Relaxed structures: Sr2HgO2Cl2

Biaxial strain was applied to Sr2HgO2Cl2 in the (001) plane. Positive strain is tensile. Indices refer to the conventional cell of the ordered crystal (C2/m). The atoms and the rest of the lattice relaxed, so that the only stress is the imposed one.

Sr2HgO2Cl2 (C2/m), relaxed in PBEsol (doubtful: two programs disagree under PBEsol):
{"group": "C2/m", "cell": {"a": 11.875, "b": 3.956, "c": 7.507, "beta": 121.09}, "sites": [["Cl", "4i", 0.0874, 0.5, 0.3852], ["Hg", "2a", 0, 0, 0], ["O", "4i", 0.1842, 0, 0.0643], ["Sr", "4i", 0.1978, 0, 0.7504]]}

Sr2HgO2Cl2 (C2/m), -1% biaxial strain in the (001) plane, relaxed in r2SCAN (doubtful: two programs disagree under PBEsol):
{"group": "C2/m", "cell": {"a": 11.797, "b": 3.934, "c": 7.753, "beta": 121.67}, "sites": [["Cl", "4i", 0.0828, 0.5, 0.3813], ["Hg", "2a", 0, 0, 0], ["O", "4i", 0.1872, 0, 0.0684], ["Sr", "4i", 0.1894, 0, 0.7507]]}

Sr2HgO2Cl2 (C2/m), -1% biaxial strain in the (001) plane, relaxed in PBEsol (doubtful: two programs disagree under PBEsol):
{"group": "C2/m", "cell": {"a": 11.754, "b": 3.917, "c": 7.612, "beta": 121.48}, "sites": [["Cl", "4i", 0.0835, 0.5, 0.3817], ["Hg", "2a", 0, 0, 0], ["O", "4i", 0.1869, 0, 0.0677], ["Sr", "4i", 0.1916, 0, 0.7498]]}

Sr2HgO2Cl2 (C2/m), -0.5% biaxial strain in the (001) plane, relaxed in r2SCAN (doubtful: two programs disagree under PBEsol):
{"group": "C2/m", "cell": {"a": 11.856, "b": 3.954, "c": 7.715, "beta": 121.67}, "sites": [["Cl", "4i", 0.0839, 0.5, 0.3823], ["Hg", "2a", 0, 0, 0], ["O", "4i", 0.1862, 0, 0.0672], ["Sr", "4i", 0.1916, 0, 0.751]]}

Sr2HgO2Cl2 (C2/m), -0.5% biaxial strain in the (001) plane, relaxed in PBEsol (doubtful: two programs disagree under PBEsol):
{"group": "C2/m", "cell": {"a": 11.813, "b": 3.937, "c": 7.562, "beta": 121.33}, "sites": [["Cl", "4i", 0.0852, 0.5, 0.3833], ["Hg", "2a", 0, 0, 0], ["O", "4i", 0.1856, 0, 0.0662], ["Sr", "4i", 0.1945, 0, 0.75]]}

Sr2HgO2Cl2 (C2/m), +0.5% biaxial strain in the (001) plane, relaxed in r2SCAN (doubtful: two programs disagree under PBEsol):
{"group": "C2/m", "cell": {"a": 11.972, "b": 3.993, "c": 7.623, "beta": 121.44}, "sites": [["Cl", "4i", 0.0869, 0.5, 0.3851], ["Hg", "2a", 0, 0, 0], ["O", "4i", 0.1838, 0, 0.0642], ["Sr", "4i", 0.1969, 0, 0.7517]]}

Sr2HgO2Cl2 (C2/m), +0.5% biaxial strain in the (001) plane, relaxed in PBEsol (doubtful: two programs disagree under PBEsol):
{"group": "C2/m", "cell": {"a": 11.931, "b": 3.976, "c": 7.46, "beta": 120.95}, "sites": [["Cl", "4i", 0.0891, 0.5, 0.3868], ["Hg", "2a", 0, 0, 0], ["O", "4i", 0.183, 0, 0.0627], ["Sr", "4i", 0.2005, 0, 0.7508]]}

Sr2HgO2Cl2 (C2/m), +1% biaxial strain in the (001) plane, relaxed in r2SCAN (doubtful: two programs disagree under PBEsol):
{"group": "C2/m", "cell": {"a": 12.033, "b": 4.013, "c": 7.574, "beta": 121.28}, "sites": [["Cl", "4i", 0.0887, 0.5, 0.3869], ["Hg", "2a", 0, 0, 0], ["O", "4i", 0.1825, 0, 0.0625], ["Sr", "4i", 0.1998, 0, 0.7521]]}

Sr2HgO2Cl2 (C2/m), +1% biaxial strain in the (001) plane, relaxed in PBEsol (doubtful: two programs disagree under PBEsol):
{"group": "C2/m", "cell": {"a": 11.992, "b": 3.996, "c": 7.414, "beta": 120.73}, "sites": [["Cl", "4i", 0.0911, 0.5, 0.3892], ["Hg", "2a", 0, 0, 0], ["O", "4i", 0.1815, 0, 0.0608], ["Sr", "4i", 0.2036, 0, 0.7515]]}

Sr2HgO2Cl2 (C2/m), +1% biaxial strain in the (001) plane, other dimensions held, relaxed in r2SCAN (doubtful: two programs disagree under PBEsol):
{"group": "C2/m", "cell": {"a": 12.035, "b": 4.013, "c": 7.688, "beta": 121.82}, "sites": [["Cl", "4i", 0.0872, 0.5, 0.3863], ["Hg", "2a", 0, 0, 0], ["O", "4i", 0.1831, 0, 0.0629], ["Sr", "4i", 0.1975, 0, 0.7531]]}

Sr2HgO2Cl2 (C2/m), +1% biaxial strain in the (001) plane, other dimensions held, relaxed in PBEsol (doubtful: two programs disagree under PBEsol):
{"group": "C2/m", "cell": {"a": 11.992, "b": 3.996, "c": 7.527, "beta": 121.34}, "sites": [["Cl", "4i", 0.0899, 0.5, 0.3886], ["Hg", "2a", 0, 0, 0], ["O", "4i", 0.1822, 0, 0.061], ["Sr", "4i", 0.2015, 0, 0.7525]]}
